Relaxed structures from a DFT study of ZrCl2 adsorbed on Si-terminated ZrSi2(021) (axes c < a < b)

They can include metastable forms and reference structures, such as a clean host or a free molecule. Learned potentials proposed many of the starting structures, and made any amorphous part.

A slab (Cl2Si36Zr19), relaxed in rev-vdW-DF2 with the first 30 atoms held:
57
Lattice="9.9472 0 0 -3.7619 9.2084 0 0 0 25" pbc="T T F"
Si 2.498 0.55 6
Si 4.559 3.619 6
Si 6.621 6.689 6
Si 7.399 1.712 6.352
Si -0.487 4.781 6.352
Si 1.575 7.851 6.352
Zr 9.669 0.187 7.045
Zr 1.783 3.256 7.045
Zr 3.845 6.326 7.045
Zr 4.782 1.242 7.301
Zr 6.844 4.311 7.301
Zr -1.041 7.381 7.301
Si -0.833 2.787 7.994
Si 1.229 5.856 7.994
Si 3.291 8.926 7.994
Si 2.007 0.879 8.345
Si 4.068 3.949 8.345
Si 6.13 7.018 8.345
Si 5.917 2.707 9.291
Si -1.969 5.777 9.291
Si 0.093 8.846 9.291
Si 8.756 0.8 9.642
Si 0.871 3.869 9.642
Si 2.932 6.939 9.642
Zr 3.141 2.345 10.335
Zr 5.202 5.414 10.335
Zr -2.683 8.484 10.335
Zr 6.14 0.33 10.591
Zr 8.202 3.4 10.591
Zr 0.316 6.469 10.591
Si 0.52 1.883 11.27
Si 2.577 4.946 11.269
Si 4.622 8.031 11.258
Si 3.339 0.009 11.696
Si 5.378 3.044 11.696
Si -2.474 6.116 11.653
Si 7.201 1.83 12.601
Si -0.636 4.881 12.57
Si 1.391 7.989 12.601
Si 4.338 6.061 12.948
Si -3.609 9.04 12.947
Si 2.261 2.936 12.993
Zr 6.661 4.473 13.644
Zr -1.26 7.49 13.643
Zr 4.549 1.399 13.821
Zr -0.413 2.478 13.792
Zr 1.674 5.584 13.792
Zr 3.724 8.634 13.872
Si 1.736 0.801 14.485
Si 4.038 4.229 14.485
Si 5.953 7.137 14.53
Si 7.068 1.978 14.947
Si -0.811 4.999 14.924
Si 1.203 8.056 14.947
Zr 2.227 2.958 15.899
Cl 4.19 1.639 16.586
Cl 1.198 3.647 17.914

A slab (Cl2Si36Zr19), relaxed in rev-vdW-DF2 with the first 30 atoms held:
57
Lattice="9.9472 0 0 -3.7619 9.2084 0 0 0 25" pbc="T T F"
Si 2.498 0.55 6
Si 4.559 3.619 6
Si 6.621 6.689 6
Si 7.399 1.712 6.352
Si -0.487 4.781 6.352
Si 1.575 7.851 6.352
Zr 9.669 0.187 7.045
Zr 1.783 3.256 7.045
Zr 3.845 6.326 7.045
Zr 4.782 1.242 7.301
Zr 6.844 4.311 7.301
Zr -1.041 7.381 7.301
Si -0.833 2.787 7.994
Si 1.229 5.856 7.994
Si 3.291 8.926 7.994
Si 2.007 0.879 8.345
Si 4.068 3.949 8.345
Si 6.13 7.018 8.345
Si 5.917 2.707 9.291
Si -1.969 5.777 9.291
Si 0.093 8.846 9.291
Si 8.756 0.8 9.642
Si 0.871 3.869 9.642
Si 2.932 6.939 9.642
Zr 3.141 2.345 10.335
Zr 5.202 5.414 10.335
Zr -2.683 8.484 10.335
Zr 6.14 0.33 10.591
Zr 8.202 3.4 10.591
Zr 0.316 6.469 10.591
Si 0.506 1.891 11.277
Si 2.573 4.956 11.306
Si 4.638 8.024 11.273
Si -0.404 9.168 11.647
Si 5.41 3.049 11.652
Si -2.468 6.123 11.664
Si 7.231 1.831 12.587
Si -0.642 4.893 12.601
Si 1.445 7.922 12.562
Si 2.226 2.907 12.983
Si 4.302 6.012 12.99
Si -3.543 9.1 12.988
Zr 4.567 1.355 13.591
Zr 6.626 4.465 13.642
Zr -1.22 7.532 13.656
Zr 3.734 8.647 13.822
Zr -0.402 2.485 13.871
Zr 1.649 5.539 13.939
Si 3.992 3.887 14.425
Si 1.834 1 14.548
Si 6.068 7.205 14.5
Si 7.008 1.958 14.927
Si -0.911 5.015 14.936
Si 1.237 8.144 14.897
Zr 4.2 5.936 15.962
Cl 1.923 5.542 16.764
Cl 5.695 5.195 17.63

A slab (Cl2Si36Zr19), relaxed in rev-vdW-DF2 with the first 30 atoms held:
57
Lattice="9.9472 0 0 -3.7619 9.2084 0 0 0 25" pbc="T T F"
Si 2.498 0.55 6
Si 4.559 3.619 6
Si 6.621 6.689 6
Si 7.399 1.712 6.352
Si -0.487 4.781 6.352
Si 1.575 7.851 6.352
Zr 9.669 0.187 7.045
Zr 1.783 3.256 7.045
Zr 3.845 6.326 7.045
Zr 4.782 1.242 7.301
Zr 6.844 4.311 7.301
Zr -1.041 7.381 7.301
Si -0.833 2.787 7.994
Si 1.229 5.856 7.994
Si 3.291 8.926 7.994
Si 2.007 0.879 8.345
Si 4.068 3.949 8.345
Si 6.13 7.018 8.345
Si 5.917 2.707 9.291
Si -1.969 5.777 9.291
Si 0.093 8.846 9.291
Si 8.756 0.8 9.642
Si 0.871 3.869 9.642
Si 2.932 6.939 9.642
Zr 3.141 2.345 10.335
Zr 5.202 5.414 10.335
Zr -2.683 8.484 10.335
Zr 6.14 0.33 10.591
Zr 8.202 3.4 10.591
Zr 0.316 6.469 10.591
Si 0.512 1.886 11.307
Si 2.577 4.955 11.274
Si 4.63 8.029 11.278
Si -2.466 6.099 11.647
Si 5.418 3.054 11.664
Si -0.414 9.188 11.652
Si 7.244 1.824 12.601
Si -0.617 4.853 12.562
Si 1.407 7.97 12.587
Si 2.24 2.943 12.991
Si 4.343 6.03 12.988
Si -3.597 9.047 12.984
Zr 4.564 1.396 13.641
Zr -1.257 7.495 13.591
Zr 6.666 4.463 13.656
Zr 1.672 5.578 13.822
Zr -0.413 2.469 13.941
Zr 3.721 8.624 13.871
Si 1.932 0.817 14.428
Si 4.005 4.135 14.501
Si 5.957 7.14 14.549
Si 6.973 1.946 14.936
Si -0.825 5.076 14.896
Si 1.183 8.097 14.927
Zr 2.138 2.866 15.964
Cl -0.141 2.471 16.763
Cl 3.612 2.132 17.653
